Relaxed point defects in Cu3Pt2Pb2In3Hf5 (Cm)

Each is one defect in a periodic cell, named by the atoms that it adds and removes. Nearby atoms may have rearranged, and its site needn't be the most stable one. Unless it was free, the lattice is the bulk crystal's, which may come from another functional.

One Cu vacancy (Cu14Hf25In15Pb10Pt10), relaxed in r2SCAN+rVV10:
74
Lattice="7.3377 -11.0616 0.0026 -12.6615 11.0616 9.4358 0 -22.1232 0" pbc="T T T"
In 2.647 -22.123 0.515
In 2.641 -17.706 0.516
In 2.65 -13.269 0.529
In 2.65 -8.855 0.529
In 2.641 -4.417 0.516
Hf 0.711 -24.321 1.393
Hf 0.711 -19.925 1.393
Hf 0.716 -15.489 1.386
Hf 0.883 -11.062 1.435
Hf 0.716 -6.634 1.386
Cu 3.314 -24.331 1.874
Cu 3.314 -19.916 1.874
Cu 3.306 -15.489 1.871
Cu 3.306 -6.634 1.871
Pb -1.393 -17.714 2.249
Pb -1.358 -13.263 2.232
Pb -1.358 -8.86 2.232
Pb -1.393 -4.409 2.249
Pb -1.47 0 2.23
Hf -3.407 -2.108 3.213
Hf -3.407 2.108 3.213
Hf -3.365 -15.484 3.271
Hf -3.351 -11.062 3.275
Hf -3.365 -6.639 3.271
Pt -0.618 -24.325 3.738
Pt -0.618 -19.922 3.738
Pt -0.616 -15.488 3.74
Pt -0.598 -11.062 3.733
Pt -0.616 -6.635 3.74
In -5.239 -17.714 4.246
In -5.239 -4.41 4.246
In -5.25 -13.27 4.253
In -5.25 -8.853 4.253
In -5.231 0 4.253
Hf 0.04 -26.542 5.171
Hf 0.043 -22.123 5.177
Hf 0.04 -17.704 5.171
Hf 0.045 -13.274 5.181
Hf 0.045 -8.849 5.181
Cu -4.698 -15.489 5.645
Cu -4.698 -6.634 5.645
Cu -4.691 -11.062 5.651
Cu -4.703 -2.211 5.653
Cu -4.703 2.211 5.653
Pb -2.101 -19.913 6.066
Pb -2.089 -15.485 6.087
Pb -2.077 -11.062 6.085
Pb -2.089 -6.638 6.087
Pb -2.101 -2.21 6.066
Hf -4.031 -17.704 7.102
Hf -4.025 -13.275 7.104
Hf -4.025 -8.848 7.104
Hf -4.031 -4.419 7.102
Hf -4.025 0 7.108
Pt -8.659 -15.481 7.561
Pt -8.648 -11.062 7.561
Pt -8.659 -6.642 7.561
Pt -8.652 -2.206 7.566
Pt -8.652 2.206 7.566
In -5.94 -19.923 8.041
In -5.933 -15.487 8.031
In -5.933 -6.636 8.031
In -5.94 -2.2 8.041
In -5.915 -11.062 8.06
Hf -7.992 -13.274 8.92
Hf -7.992 -8.849 8.92
Hf -8.003 -4.427 8.925
Hf -8.003 4.427 8.925
Hf -8.059 0 8.996
Cu -5.308 -22.123 9.417
Cu -5.304 -17.703 9.409
Cu -5.29 -13.273 9.405
Cu -5.29 -8.85 9.405
Cu -5.304 -4.42 9.409
